Relaxed structures: P21/m ZrTe3(001) on Fd-3m ZnAl2O4(110)

2 cells of ZrTe3(001) on 1 of ZnAl2O4(110), with [100] along [1-10]; the film is strained by +1.5% and −3.6% in the plane and +0.4% along its normal. The learned potential PET-MAD placed the film on the substrate, for up to three pairs of terminations. DFT then relaxed up to 6 Å on each side of the interface, with the rest of the substrate held and the rest of the film rigid, and the same atoms of each slab alone.

The interface (28 Al, 56 O, 24 Te, 14 Zn and 8 Zr atoms), relaxed in r2SCAN+rVV10:
130
Lattice="5.7 0 0 0 8.0611 0 0 0 53.76" pbc="T T F"
O 2.866 4.608 7.163
O 2.851 1.198 7.647
Al 2.853 3.015 7.694
Zn 2.852 5.989 8.472
O 1.526 2.832 8.92
O 4.173 2.827 8.928
O 1.37 7.19 8.917
O 4.332 7.191 8.92
Al 1.566 0.882 8.988
Al 4.135 0.881 8.993
Zn 5.697 3.913 9.053
O 0.002 0.923 9.979
Al 0.001 7.003 10.121
O 2.848 1.16 10.269
Al 2.848 3.041 10.388
O 2.85 4.896 10.425
O 0 5.151 10.427
Zn 0 1.968 11.691
O 1.558 3.135 11.732
O 4.139 3.135 11.733
Al 1.438 5.068 11.7
Al 4.261 5.068 11.7
O 1.243 6.94 11.705
O 4.456 6.94 11.705
Zn 2.85 7.971 11.771
O 2.85 4.924 12.97
O 0 5.153 12.97
Al 2.85 3.023 13.132
Al 0 7.053 13.132
O 0 0.893 13.293
O 2.85 1.122 13.293
Al 1.425 1.008 14.556
Al 4.275 1.008 14.556
O 1.587 2.908 14.556
O 4.113 2.908 14.556
Zn 0 4.03 14.556
Zn 2.85 6.046 14.556
O 1.263 7.168 14.556
O 4.437 7.168 14.556
O 0 0.893 15.82
O 2.85 1.122 15.82
Al 2.85 3.023 15.982
Al 0 7.053 15.982
O 2.85 4.924 16.143
O 0 5.153 16.143
Zn 2.85 0 17.407
Zn 0 2.015 17.407
O 1.587 3.137 17.407
O 4.113 3.137 17.407
Al 1.425 5.038 17.407
Al 4.275 5.038 17.407
O 1.263 6.939 17.407
O 4.437 6.939 17.407
O 2.85 4.924 18.67
O 0 5.153 18.67
Al 2.85 3.023 18.832
Al 0 7.053 18.832
O 0 0.893 18.994
O 2.85 1.122 18.994
Al 1.425 1.008 20.257
Al 4.275 1.008 20.257
O 1.587 2.908 20.257
O 4.113 2.908 20.257
Zn 0 4.03 20.257
Zn 2.85 6.046 20.257
O 1.263 7.168 20.257
O 4.437 7.168 20.257
O 0 0.893 21.52
O 2.85 1.122 21.52
Al 2.85 3.023 21.682
Al 0 7.053 21.682
O 2.85 4.924 21.843
O 0 5.153 21.843
Zn 2.851 7.973 23.04
Zn 0.002 1.976 23.123
O 1.567 3.138 23.087
O 4.137 3.138 23.089
Al 1.437 5.062 23.111
Al 4.266 5.061 23.111
O 1.244 6.936 23.105
O 4.459 6.935 23.11
O 2.853 4.905 24.388
O 0.001 5.139 24.39
O 2.859 1.157 24.54
Al 2.853 3.041 24.453
Al 0.001 7.001 24.677
O 0.002 0.929 24.826
Al 1.569 0.88 25.816
Al 4.138 0.877 25.825
Zn 0.007 3.894 25.775
O 1.549 2.828 25.89
O 4.164 2.829 25.917
O 1.363 7.19 25.87
O 4.348 7.187 25.887
Zn 2.851 5.987 26.231
O 2.848 1.149 27.147
Al 2.845 2.995 27.184
O 2.82 4.656 27.579
Te 1.02 6.682 29.602
Te 1.024 2.672 29.698
Te 3.96 6.723 29.858
Te 3.956 2.693 29.953
Zr 5.409 0.616 31.49
Zr 5.409 4.747 31.491
Te 2.555 0.651 32.677
Te 2.554 4.715 32.679
Te 5.42 2.681 33.652
Te 5.421 6.712 33.69
Zr 2.565 2.683 34.866
Zr 2.565 6.714 34.866
Te 3.974 0.671 36.514
Te 3.974 4.702 36.514
Te 1.197 0.664 36.584
Te 1.197 4.695 36.584
Te 5.442 2.658 39.887
Te 5.442 6.689 39.887
Te 2.676 2.697 39.983
Te 2.676 6.727 39.983
Zr 4.086 0.67 41.623
Zr 4.086 4.7 41.623
Te 1.233 0.665 42.817
Te 1.233 4.696 42.817
Te 4.092 2.686 43.817
Te 4.092 6.716 43.817
Zr 1.238 2.68 45.025
Zr 1.238 6.711 45.025
Te 2.65 0.671 46.662
Te 5.552 0.659 46.702
Te 2.65 4.702 46.662
Te 5.552 4.69 46.702

The strained slab of P21/m ZrTe3(001) alone (24 Te and 8 Zr atoms), relaxed in r2SCAN+rVV10:
32
Lattice="5.7 0 0 0 8.0611 0 0 0 30.24" pbc="T T F"
Te 1.123 2.678 6.587
Te 1.121 6.71 6.582
Te 4.04 2.687 6.718
Te 4.037 6.718 6.723
Zr 5.463 0.669 8.372
Zr 5.463 4.699 8.371
Te 2.608 0.67 9.564
Te 2.609 4.701 9.564
Te 5.465 2.684 10.557
Te 5.466 6.714 10.557
Zr 2.611 2.686 11.752
Zr 2.611 6.716 11.752
Te 4.02 0.674 13.401
Te 4.02 4.705 13.401
Te 1.243 0.667 13.47
Te 1.243 4.698 13.47
Te 5.488 2.661 16.773
Te 5.488 6.692 16.773
Te 2.723 2.7 16.87
Te 2.723 6.73 16.87
Zr 4.132 0.673 18.509
Zr 4.132 4.703 18.509
Te 1.279 0.668 19.703
Te 1.279 4.699 19.703
Te 4.138 2.689 20.703
Te 4.138 6.719 20.703
Zr 1.284 2.683 21.912
Zr 1.284 6.713 21.912
Te 2.696 0.674 23.548
Te 2.696 4.705 23.548
Te 5.598 0.662 23.588
Te 5.598 4.693 23.588
